Relaxed structures: amorphous SiO2/HfO2 with an oxide layer of 75% Yb and 25% P

Each slab has the added oxide between SiO2 below and HfO2 above. Learned potentials melted, quenched and relaxed it. DFT then relaxed only its middle, for up to 12 steps.

A slab (Hf24O110P2Si24Yb6), relaxed in r2SCAN:
166
Lattice="10.5 0 0 0 10.5 0 0 0 29" pbc="T T F"
O 0.84 8.941 5.008
O 9.098 7.178 5.25
O 5.346 7.885 5.327
O 3.725 9.862 5.271
O 8.989 4.465 5.512
O 6.382 10.398 5.462
O 1.665 0.791 5.575
O 8.192 1.866 5.667
O 2.261 3.598 5.739
O 4.191 5.452 5.703
O 6.791 5.821 5.728
Si 2.143 9.735 5.712
Si 9.937 8.491 5.787
Si 5.168 9.394 5.895
O 8.937 9.77 5.876
Si 8.383 5.905 5.997
Si 5.375 6.476 6.125
Si 7.77 0.373 6.175
Si 1.586 2.216 6.337
Si 9.028 3.075 6.364
O 0.037 2.566 6.543
Si 2.922 4.879 6.531
O 1.899 6.135 6.77
O 2.336 8.826 7.073
O 10.449 7.977 7.241
Si 1.474 7.513 7.55
O 5.347 9.317 7.523
O 8.534 5.994 7.622
O 2.355 1.893 7.723
O 5.153 6.781 7.722
O 7.542 0.557 7.771
O 8.458 3.424 7.862
O 3.437 4.273 7.962
Si 5.214 8.133 8.638
Si 8.52 4.809 8.732
Si 2.932 2.97 8.777
O 1.659 7.322 9.131
Si 7.89 0.816 9.317
O 3.876 8.583 9.441
O 9.541 0.989 9.526
O 4.224 2.211 9.472
O 7.116 4.963 9.52
O 6.359 7.788 9.707
O 1.385 9.862 9.714
O 9.709 4.942 9.829
O 6.832 1.887 9.948
O 1.983 3.346 10.045
Si 2.338 8.551 9.955
O 7.599 9.975 10.166
Si 0.193 0.213 10.446
Si 5.355 2.178 10.655
Si 6.737 4.69 11.059
O 5.477 3.737 11.183
O 0.942 1.311 11.342
Si 6.364 7.635 11.306
Si 9.606 4.766 11.448
O 9.89 9.683 11.414
Si 1.507 2.816 11.521
O 2.408 8.176 11.515
Si 8.283 9.681 11.602
O 8.109 4.176 11.771
O 6.245 6.075 11.769
O 5.083 8.336 11.94
O 4.985 1.411 12.016
O 0.227 3.743 11.959
O 7.718 8.209 11.978
O 9.744 6.176 12.276
Si 3.622 8.016 12.566
O 7.814 0.286 12.66
O 2.43 2.879 12.832
O 3.601 6.647 13.356
O 3.541 9.318 13.559
Si 9.224 6.109 13.818
Yb 4.265 2.236 13.861
O 7.62 6.175 14.092
O 9.483 4.549 14.241
Yb 5.41 6.053 14.227
O 5.979 3.846 14.274
Hf 7.417 0.605 14.529
O 1.229 9.017 14.53
P 2.635 9.489 14.797
Yb 0.693 3.377 14.877
O 8.524 2.147 15.049
O 9.694 7.144 14.972
O 2.854 0.46 15.097
Hf 7.707 4.105 15.261
O 5.884 7.883 15.316
O 8.227 9.599 15.317
O 1.516 5.289 15.353
O 5.719 1.197 15.45
O 2.923 2.972 15.466
Hf 7.735 7.761 15.887
Yb 1.097 7.382 16.011
O 3.108 8.556 15.95
O 4.709 5.507 16.174
O 0.429 1.61 16.291
O 7.305 5.718 16.535
Hf 2.966 4.709 16.565
O 9.557 3.979 16.762
Yb 2.418 1.442 16.965
O 7.086 3.151 17.004
Hf 9.176 1.98 17.155
Yb 4.856 8.261 17.287
Hf 5.804 1.645 17.534
O 0.279 8.757 17.491
O 7.048 8.515 17.61
O 4.441 0.06 17.65
O 1.812 3.44 17.705
O 2.281 6.32 17.688
O 7.649 0.694 17.791
O 4.609 3.297 17.878
Hf 6.02 4.994 17.909
O 9.819 6.652 18.281
O 4.915 6.527 18.575
Hf 9.518 4.576 18.71
P 10.278 8.056 18.749
O 9.636 2.581 18.931
O 3.323 8.616 19.029
O 7.581 4.82 19.143
Hf 7.344 9.733 19.224
O 2.726 1.367 19.295
O 9.123 8.832 19.41
Hf 2.477 3.416 19.545
Hf 2.976 6.699 19.489
O 5.785 1.006 19.673
Hf 3.998 10.321 19.674
O 0.885 7.956 19.811
O 0.802 4.682 19.873
O 3.671 4.852 19.949
O 5.753 8.81 19.865
O 2.099 3.103 21.506
O 7.347 3.114 21.498
O 2.1 6.609 21.505
O 7.35 6.6 21.498
O 2.097 10.105 21.506
O 7.345 10.102 21.497
O 4.821 3.108 21.693
O 10.073 3.108 21.692
O 4.824 6.606 21.691
O 10.076 6.608 21.697
O 4.819 10.108 21.693
O 10.071 10.107 21.692
Hf 0.69 1.357 21.988
Hf 5.936 1.357 21.981
Hf 0.693 4.857 21.988
Hf 5.944 4.857 21.983
Hf 0.692 8.358 21.99
Hf 5.939 8.357 21.98
Hf 3.358 3.105 23.088
Hf 8.605 3.106 23.082
Hf 3.361 6.605 23.086
Hf 8.605 6.604 23.084
Hf 3.355 10.105 23.089
Hf 8.603 10.105 23.081
O 7.314 1.358 23.446
O 7.315 8.354 23.45
O 2.064 1.355 23.46
O 4.507 1.357 23.513
O 9.754 1.356 23.51
O 2.069 4.858 23.458
O 4.511 4.856 23.511
O 7.316 4.859 23.459
O 9.758 4.855 23.512
O 2.067 8.358 23.462
O 4.509 8.355 23.509
O 9.755 8.358 23.513

A slab (Hf24O110P2Si24Yb6), relaxed in r2SCAN:
166
Lattice="10.5 0 0 0 10.5 0 0 0 30" pbc="T T F"
O 9.739 0.756 5.426
O 1.187 9.284 5.555
O 8.251 6.157 5.837
O 9.006 8.667 5.753
O 8.738 3.546 5.852
Si 10.173 9.781 6.012
O 2.245 6.961 6.212
O 3.973 8.956 6.154
O 6.047 0.08 6.27
Si 9.345 2.083 6.336
O 5.645 2.652 6.362
O 3.972 4.904 6.361
O 6.487 8.022 6.423
Si 2.411 8.58 6.427
Si 8.047 7.609 6.55
Si 8.325 4.835 6.774
Si 5.438 9.182 6.83
O 3.032 2.526 6.88
O 0.265 2.458 7.002
Si 4.377 3.445 6.994
Si 6.451 1.424 7.074
Si 2.793 5.747 7.141
O 8.058 1.578 7.196
Si 1.647 2.975 7.635
O 1.712 4.614 7.612
O 6.914 4.845 7.621
O 10.213 9.863 7.633
O 9.506 5.06 7.886
O 2.159 9.079 7.963
O 8.411 7.379 8.159
O 3.34 6.514 8.453
O 5.422 9.258 8.473
O 5.941 1.275 8.607
O 4.755 3.789 8.554
O 0.404 7.352 8.556
Si 0.667 8.96 8.576
Si 9.608 6.411 8.785
Si 6.05 4.673 9.002
O 1.731 2.239 9.064
Si 5.484 0.005 9.51
Si 3.621 5.875 9.892
O 7.128 3.989 10.015
O 5.27 5.787 9.964
O 0.546 9.438 10.138
O 2.795 4.527 10.194
O 4.089 0.228 10.324
O 9.615 5.909 10.289
Si 1.994 3.116 10.423
O 6.664 10.371 10.597
O 0.491 3.534 10.881
O 3.213 6.872 11.097
Si 10.192 4.856 11.38
O 2.909 2.307 11.461
Si 7.416 3.713 11.625
Si 3.811 0.961 11.776
O 7.644 2.11 11.819
Si 0.228 9.267 11.758
O 9.238 8.588 11.871
Si 6.789 0.741 11.979
O 8.847 4.388 12.139
O 0.836 5.678 12.18
Si 2.038 6.766 12.291
O 5.299 1.29 12.353
O 6.218 4.417 12.409
O 1.337 8.195 12.374
O 6.763 7.574 12.59
O 0.366 0.062 12.697
Yb 5.27 6.181 12.748
O 3.032 0.194 12.923
Si 7.974 8.606 12.924
O 7.411 10.15 12.983
O 3.034 6.216 13.438
Hf 1.593 0.664 14.243
O 8.555 8.177 14.392
O 1.757 2.59 14.702
Yb 2.546 4.585 14.788
O 5.108 5.125 14.854
O 0.5 5.137 14.953
Yb 9.296 6.287 15.308
O 9.096 2.499 15.374
O 4.642 7.426 15.375
O 7.931 0.22 15.492
O 10.466 0.438 15.574
O 2.716 10.209 15.636
P 5.509 6.223 15.83
O 6.987 6.635 15.766
P 9.098 1.083 15.896
Yb 0.231 3.53 16.341
Yb 7.586 8.844 16.307
Hf 3.685 8.821 16.497
O 9.745 7.777 16.805
O 5.595 9.51 16.791
O 2.266 4.496 16.867
O 2.019 7.728 16.934
O 9.216 4.947 16.96
O 5.205 5.892 17.287
O 8.995 1.143 17.461
Si 0.606 7.788 17.72
O 3.768 9.083 18.612
O 0.567 9.191 18.6
O 7.667 9.455 18.597
O 0.433 3.793 18.695
O 0.624 6.415 18.67
Yb 5.594 10.466 18.703
O 3.794 1.141 18.81
Hf 2.21 4.983 18.759
O 4.032 3.877 18.86
O 7.344 4.332 18.949
Hf 9.299 5.21 18.898
O 0.653 1.143 18.988
Hf 9.453 0.002 19.085
Hf 5.495 5.252 19.187
Hf 2.244 0.001 19.346
O 3.512 6.33 19.533
O 8.528 6.875 19.477
O 5.997 1.693 19.976
O 9.044 1.644 20.22
O 5.885 6.946 20.16
Hf 4.035 2.532 20.321
Hf 7.535 8.255 20.335
Hf 0.521 2.63 20.385
Hf 7.486 2.92 20.407
Hf 4.072 8.024 20.373
O 2.148 4.023 20.675
O 5.687 9.392 20.668
O 2.283 1.491 20.776
O 9.312 4.131 20.763
O 2.475 9.246 20.842
O 9.091 9.472 20.808
O 5.666 4.069 20.881
O 4.015 8.146 22.45
O 0.48 2.893 22.454
O 4.005 2.894 22.457
O 7.493 2.892 22.46
O 0.495 8.144 22.453
O 7.505 8.143 22.455
O 0.496 0.172 22.646
O 4 0.173 22.644
O 7.499 0.173 22.652
O 0.497 5.419 22.652
O 4.003 5.421 22.653
O 7.499 5.422 22.659
Hf 2.248 4.313 22.937
Hf 5.75 4.308 22.946
Hf 9.245 4.307 22.943
Hf 2.249 9.563 22.93
Hf 5.751 9.559 22.934
Hf 9.247 9.558 22.936
Hf 0.492 1.645 24.038
Hf 3.997 1.644 24.038
Hf 7.495 1.645 24.045
Hf 0.501 6.897 24.039
Hf 4.006 6.899 24.038
Hf 7.503 6.899 24.045
O 2.239 2.943 24.404
O 5.744 2.941 24.423
O 9.238 2.942 24.421
O 2.256 8.197 24.402
O 5.756 8.195 24.413
O 9.252 8.194 24.416
O 2.246 0.504 24.456
O 5.742 0.498 24.461
O 9.247 0.499 24.463
O 2.252 5.757 24.462
O 5.75 5.753 24.47
O 9.254 5.751 24.467

A slab (Hf24O110P2Si24Yb6), relaxed in r2SCAN:
166
Lattice="10.5 0 0 0 10.5 0 0 0 29" pbc="T T F"
O 8.508 2.124 5.143
O 0.157 7.94 5.111
O 2.84 7.321 5.193
O 8 7.351 5.154
O 0.565 1.267 5.298
O 2.162 9.77 5.307
O 5.884 2.443 5.383
O 5.411 6.386 5.358
O 3.276 1.653 5.514
O 7.429 4.682 5.511
O 9.048 9.944 5.509
Si 1.643 8.293 5.69
Si 9.534 1 5.776
Si 7.337 3.072 5.817
Si 6.974 6.236 5.83
Si 9.2 8.319 5.76
Si 1.981 0.748 5.923
Si 3.934 6.487 6.052
Si 4.66 1.943 6.332
O 3.195 5.057 6.278
O 4.979 0.571 7.148
O 1.437 8.235 7.287
O 9.583 1.3 7.38
O 7.467 2.858 7.425
O 4.41 3.12 7.422
O 7.012 6.582 7.431
O 9.196 7.953 7.363
O 4.149 7.168 7.494
O 1.915 0.639 7.568
Si 3.121 4.091 7.565
O 1.792 3.168 7.697
O 7.395 0.229 7.995
Si 8.22 1.629 8.183
Si 2.625 7.758 8.334
Si 5.835 0.018 8.401
Si 8.152 7.243 8.391
O 5.712 8.908 8.421
Si 1.863 1.843 8.66
O 3.269 4.88 8.935
O 8.942 6.048 9.183
O 1.714 6.932 9.352
O 3.501 8.671 9.405
O 3.18 1.837 9.595
Si 5.008 7.992 9.564
O 7.763 8.214 9.62
O 0.603 1.808 9.71
O 5.727 0.793 9.84
O 8.171 1.935 9.764
O 5.008 6.408 9.97
Si 3.917 5.216 10.372
O 10.057 4.087 10.489
Si 9.438 5.565 10.662
Si 7.057 1.272 10.76
Si 0.331 2.782 11.025
O 4.367 3.772 11.004
Si 1.66 6.949 11.013
O 5.639 8.633 10.972
Si 3.313 2.507 11.086
Si 7.319 8.781 11.058
O 0.13 6.49 11.302
O 7.653 10.326 11.303
O 2.812 5.825 11.375
O 1.864 3.146 11.503
O 8.16 5.61 11.681
O 2.129 8.298 11.698
O 3.55 1.283 12.119
O 6.771 1.998 12.108
Yb 3.738 9.595 12.062
O 10.047 2.144 12.275
O 8.114 8.106 12.259
Si 7.865 6.629 12.939
O 6.322 6.808 13.468
O 5.333 9.552 13.506
Yb 6.867 0.597 13.736
Si 9.91 2.114 13.941
O 2.63 9.887 13.857
O 5.173 1.97 14.166
O 8.828 6.319 14.168
O 9.039 0.73 14.275
Yb 2.899 1.536 14.297
O 0.913 1.967 14.527
O 9.088 3.336 14.585
Hf 5.845 8.113 14.901
O 7.337 9.342 15.142
P 2.452 9.395 15.325
O 6.089 4.058 15.364
P 5.424 2.723 15.471
O 0.977 9.044 15.49
Yb 8.124 4.937 15.554
O 3.465 8.238 15.648
Yb 9.358 9.669 15.735
O 3.936 2.727 16.02
O 2.906 0.179 16.072
O 6.84 6.78 16.069
O 6.373 1.744 16.24
O 9.428 0.349 17.47
O 8.839 5.674 17.616
O 8.826 8.309 17.714
O 5.48 8.592 17.695
O 1.569 3.19 17.833
O 1.571 5.907 17.76
Yb 3.355 7.235 17.923
Hf 3.401 2.179 17.992
O 8.643 2.905 17.992
O 5.149 6.072 17.959
Hf 6.92 7.068 18.005
O 1.461 8.429 17.97
O 5.229 3.335 18.054
Hf 10.449 6.989 18.222
Hf 0.056 1.824 18.346
Hf 6.764 2.013 18.267
O 1.959 0.831 18.524
O 4.817 0.862 18.567
O 7.17 0.341 19.253
Hf 8.806 9.684 19.273
Hf 8.686 4.447 19.382
Hf 1.685 4.591 19.366
Hf 5.392 9.642 19.352
Hf 5.126 4.742 19.451
O 7.04 5.643 19.518
Hf 1.57 9.662 19.468
O 3.33 5.75 19.644
O 10.39 5.651 19.698
O 3.49 8.743 19.717
O 10.359 0.402 19.791
O 3.367 3.175 19.799
O 7.04 8.379 19.816
O 10.443 3.14 19.88
O 6.965 3.151 19.926
O 10.38 8.331 19.878
O 1.701 4.312 21.522
O 5.198 4.319 21.519
O 8.7 4.313 21.517
O 1.702 9.56 21.521
O 5.199 9.568 21.517
O 8.696 9.564 21.518
O 1.699 1.783 21.713
O 5.198 1.791 21.712
O 8.7 1.786 21.713
O 1.699 7.033 21.715
O 5.199 7.041 21.718
O 8.699 7.036 21.708
Hf 3.448 2.903 22.003
Hf 6.949 2.904 22
Hf 10.45 2.9 22.003
Hf 10.45 8.149 22
Hf 3.447 8.152 22.005
Hf 6.95 8.154 22.001
Hf 1.698 0.314 23.105
Hf 5.198 0.318 23.102
Hf 8.697 0.315 23.103
Hf 1.698 5.563 23.106
Hf 5.198 5.567 23.106
Hf 8.698 5.566 23.1
O 3.448 1.463 23.529
O 6.948 1.465 23.526
O 10.449 1.461 23.532
O 3.45 4.271 23.478
O 6.949 4.272 23.474
O 10.449 4.27 23.474
O 3.447 6.713 23.533
O 6.952 6.714 23.528
O 10.446 6.712 23.529
O 3.45 9.521 23.478
O 6.949 9.522 23.476
O 10.447 9.52 23.472

A slab (Hf24O110P2Si24Yb6), relaxed in r2SCAN:
166
Lattice="10.5 0 0 0 10.5 0 0 0 30" pbc="T T F"
O 2.934 7.616 5.341
O 2.021 5.082 5.495
O 2.283 10.496 5.709
O 10.009 3.853 5.86
O 4.697 5.555 5.899
Si 3.159 6.142 6.025
O 1.854 2.555 6.115
O 7.084 4.106 6.116
Si 2.674 8.983 6.223
Si 1.091 3.98 6.293
O 6.705 0.15 6.474
Si 2.622 1.268 6.693
O 4.266 1.364 6.681
Si 8.585 3.684 6.706
O 9.384 10.019 6.67
Si 6.032 5.204 6.789
O 4.204 9.258 6.801
O 6.965 6.523 7.043
Si 5.177 0.056 7.08
O 8.49 2.088 7.05
O 1.292 8.655 7.055
Si 8.154 0.487 7.201
O 9.471 7.399 7.273
Si 10.236 8.835 7.466
O 2.877 6.383 7.612
O 1.141 4.42 7.859
O 8.774 4.814 7.887
Si 8.352 6.4 7.905
O 2.164 1.002 8.253
O 5.543 4.683 8.263
O 5.476 10.496 8.643
Si 2.068 5.465 8.676
O 8.065 0.122 8.779
O 10.206 9.215 9.046
O 4.265 2.315 9.157
Si 4.578 3.897 9.356
O 7.918 6.862 9.418
O 3.164 4.653 9.521
Si 3.11 1.213 9.604
O 1.249 6.533 9.605
Si 9.067 9.995 9.892
O 10.215 3.551 10.055
Si 5.203 9.859 10.089
O 5.763 8.306 10.191
O 3.622 10.232 10.167
Si 7.219 7.693 10.618
O 2.294 1.81 10.805
O 5.278 4.01 10.792
O 7.806 4.428 10.926
O 8.247 8.955 10.893
Si 9.411 4.498 11.015
O 9.657 0.438 11.056
O 6.005 0.12 11.245
Si 0.83 6.888 11.166
O 9.949 5.983 11.305
Yb 0.427 2.102 11.381
Si 6.543 3.808 11.73
O 0.383 8.3 11.807
O 2.127 6.331 12
O 7.193 6.974 12.077
O 6.849 2.319 12.233
O 9.721 3.733 12.503
Si 6.061 0.937 12.647
Yb 9.46 9.449 12.858
O 6.254 4.731 13.041
O 4.553 1.311 13.092
O 2.54 3.481 13.239
O 0.936 1.42 13.386
Si 7.068 6.06 13.424
Hf 2.411 5.316 13.606
O 6.908 0.111 13.729
Si 9.77 4.473 13.953
Hf 2.974 1.698 14.126
O 0.551 5.4 14.144
O 8.52 5.532 14.095
O 9.447 0.48 14.594
O 8.669 8.475 14.556
Si 0.008 1.664 14.732
O 6.492 6.827 14.693
O 9.814 3.18 14.956
O 3.942 5.404 15.001
O 3.267 10.299 15.051
O 3.833 2.722 15.611
Yb 7.697 10.19 15.647
O 1.21 1.615 15.804
Hf 8.342 7.153 15.989
Si 3.515 4.225 16.055
O 3.915 8.087 16.164
P 3.063 9.324 16.197
O 1.921 4.381 16.27
O 1.59 8.971 16.343
Yb 5.389 6.586 16.512
O 10.141 6.479 16.568
O 7.383 5.589 16.917
O 6.719 8.287 16.872
O 6.11 0.935 17.012
O 8.546 1.132 17.179
O 8.943 8.766 17.43
O 4.21 4.783 17.451
Hf 0.426 4.921 17.455
O 3.409 10.116 17.541
Yb 1.827 1.308 17.732
P 7.287 1.584 17.866
Yb 0.385 8.279 17.932
O 7.135 3.069 18.037
O 3.72 2.019 18.429
O 1.291 6.265 18.606
Hf 4.912 0.42 18.729
O 1.449 3.27 18.731
O 9.58 4.097 18.664
O 0.66 10.4 18.689
Hf 7.729 4.917 18.833
Hf 7.576 8.257 18.895
O 6.142 6.57 18.959
Hf 3.536 3.859 19.106
O 6.944 0.857 19.217
O 8.747 6.699 19.172
O 5.487 9.097 19.615
O 5.248 3.734 19.907
O 0.441 8.361 20.208
Hf 0.455 3.131 20.509
Hf 5.109 7.187 20.529
O 2.524 4.899 20.599
Hf 0.923 6.482 20.57
Hf 0.551 10.372 20.649
O 4.589 0.874 20.669
O 1.862 1.506 20.744
O 9.75 1.516 20.839
O 3.241 7.738 20.779
O 7.728 9.069 20.769
O 7.686 4.337 20.867
O 10.288 4.933 21.113
Hf 6.051 10.221 21.539
Hf 6.016 3.563 21.706
O 4.957 5.547 21.735
O 6.846 1.752 21.978
O 7.418 6.712 22.073
O 5.412 8.2 22.25
O 1.885 10.008 22.248
O 1.52 3.364 22.374
O 1.739 6.624 22.388
O 9.896 9.983 22.372
Hf 3.097 1.372 22.51
Hf 8.736 5.052 22.628
O 9.782 6.842 22.626
Hf 8.702 1.229 22.663
O 4.145 3.19 22.663
Hf 3.039 4.985 22.688
Hf 3.328 8.409 22.697
O 9.391 3.148 22.867
O 4.324 10.332 22.935
Hf 8.398 8.351 23.033
O 7.395 10.145 23.031
O 6.826 4.564 23.408
Hf 5.953 6.428 23.487
O 3.958 6.575 23.748
Hf 0.704 10.082 23.961
Hf 0.528 3.197 24.068
Hf 0.642 6.735 24.087
O 1.916 1.413 24.173
O 1.997 8.46 24.327
O 9.912 1.232 24.355
O 1.908 4.839 24.396
O 9.932 5.022 24.408
O 7.228 7.555 24.438
O 9.97 8.492 24.512

A slab (Hf24O110P2Si24Yb6), relaxed in r2SCAN:
166
Lattice="10.5 0 0 0 10.5 0 0 0 29" pbc="T T F"
O 0.076 7.246 5.053
O 2.615 6.814 5.228
O 3.907 4.44 5.633
O 7.717 6.801 5.582
O 5.443 2.107 5.719
O 1.752 9.341 5.694
O 6.523 4.466 5.77
Si 1.427 7.761 5.804
O 3.986 0.092 5.879
O 5.176 6.732 5.871
Si 9.23 7.217 5.982
Si 3.738 6.014 6.061
O 6.92 10.473 6.065
Si 5.208 3.607 6.196
O 9.103 8.836 6.167
Si 6.545 5.991 6.338
Si 5.449 0.635 6.399
Si 2.524 10.424 6.626
Si 8.323 10.082 6.835
O 1.488 1.186 6.852
O 9.348 0.839 7.037
O 9.539 5.99 7.026
O 10.342 3.313 7.066
O 1.266 7.563 7.421
Si 0.108 1.765 7.546
O 3.376 6.123 7.646
O 5.057 3.62 7.812
Si 10.142 4.735 7.846
O 5.37 0.556 8.018
O 6.45 5.825 7.988
O 2.964 9.984 8.145
O 7.96 9.428 8.262
Si 2.001 6.512 8.417
O 1.083 5.178 8.457
Si 5.653 4.68 8.876
Si 4.172 0.146 9.024
O 9.075 4.498 9.044
O 0.27 1.839 9.157
O 5.402 9.53 9.75
Si 7.078 9.529 9.682
O 4.409 5.089 9.841
O 2.061 7.304 9.84
O 6.563 3.734 9.854
O 3.688 1.258 10.049
O 7.626 0.384 10.392
Si 9.282 4.906 10.599
O 7.846 8.344 10.574
Si 0.331 2.354 10.685
O 9.763 6.436 10.667
O 2.388 9.812 10.833
O 10.473 3.881 11.032
Si 1.67 8.366 11.004
O 1.858 2.21 11.243
O 0.073 8.706 11.194
Si 9.188 7.811 11.297
Si 2.779 0.796 11.436
Yb 3.678 3.94 11.373
O 9.88 1.366 11.54
Si 6.803 3.739 11.475
O 8.007 4.844 11.572
Si 8.233 0.988 11.747
O 7.465 2.363 11.985
O 5.467 4.02 12.289
O 2.306 7.745 12.386
O 4.036 1.155 12.466
O 2.411 5.233 12.516
O 8.862 7.587 12.884
O 8.444 0.086 13.042
O 1.867 0.458 13.073
P 2.47 6.513 13.325
Yb 10.289 0.716 13.813
Si 3.256 0.889 13.892
O 9.346 5.423 14.064
O 3.76 6.634 14.108
P 8.65 6.743 14.176
O 9.898 2.833 14.31
O 1.254 6.63 14.294
O 3.048 2.3 14.646
O 7.215 6.76 14.633
O 3.867 10.28 14.851
O 9.352 7.539 15.348
O 7.163 2.626 15.366
Yb 0.348 4.595 15.389
O 0.293 9.777 15.372
Si 8.744 2.592 15.465
O 2.486 4.897 15.842
O 9.273 1.088 15.861
Hf 0.859 7.815 16.04
Hf 3.997 6.306 16.176
O 5.374 7.88 16.332
O 2.813 7.968 16.333
Hf 2.952 3.022 16.465
O 9.142 3.819 16.533
Yb 7.46 7.756 16.612
Hf 4.375 9.622 16.655
Si 9.912 10.287 16.731
O 1.079 2.739 16.868
Yb 5.964 2.279 17.043
O 4.636 4.159 17.057
O 6.085 0.125 17.209
O 3.871 1.308 17.212
O 8.48 9.619 17.213
O 0.441 6.208 17.288
O 0.322 8.943 17.549
O 7.618 5.863 17.843
O 10.476 0.656 18.051
O 3.883 6.306 18.171
O 7.695 2.223 18.359
Hf 8.507 4.037 18.402
O 3.788 9.582 18.56
Hf 0.904 2.212 18.838
O 6.788 8.461 18.811
O 2.736 2.915 18.894
Hf 7.321 10.45 18.863
O 10.377 3.829 18.994
O 5.165 2.742 19.184
Hf 4.155 4.495 19.157
Hf 3.946 1.077 19.345
Hf 0.437 6.212 19.348
O 9.463 7.753 19.491
Hf 0.238 9.451 19.462
Hf 7.547 6.857 19.614
Yb 3.635 7.76 19.647
O 1.582 7.923 19.598
O 1.912 0.44 19.904
O 5.661 0.202 20.013
O 2.237 5.368 19.984
O 8.976 5.382 20.011
O 5.686 5.596 20.001
O 9.024 10.409 20.018
O 0.359 1.517 21.645
O 3.85 1.517 21.644
O 7.356 1.513 21.642
O 0.363 6.765 21.625
O 3.846 6.765 21.627
O 7.356 6.759 21.623
O 0.358 4.235 21.837
O 3.858 4.236 21.837
O 7.357 4.23 21.828
O 0.361 9.489 21.827
O 3.856 9.49 21.827
O 7.358 9.485 21.821
Hf 2.108 0.108 22.125
Hf 5.608 0.103 22.12
Hf 9.109 0.102 22.12
Hf 5.608 5.347 22.111
Hf 9.108 5.346 22.111
Hf 2.107 5.353 22.116
Hf 0.358 2.765 23.232
Hf 3.857 2.766 23.231
Hf 7.358 2.764 23.228
Hf 0.36 8.012 23.212
Hf 3.856 8.014 23.213
Hf 7.358 8.011 23.207
O 2.107 1.47 23.607
O 5.608 1.467 23.597
O 9.107 1.465 23.6
O 5.611 3.912 23.65
O 9.104 3.911 23.649
O 2.106 6.72 23.591
O 5.606 6.718 23.578
O 9.109 6.715 23.579
O 2.108 9.162 23.644
O 5.61 9.158 23.639
O 9.107 9.156 23.637
O 2.108 3.915 23.65
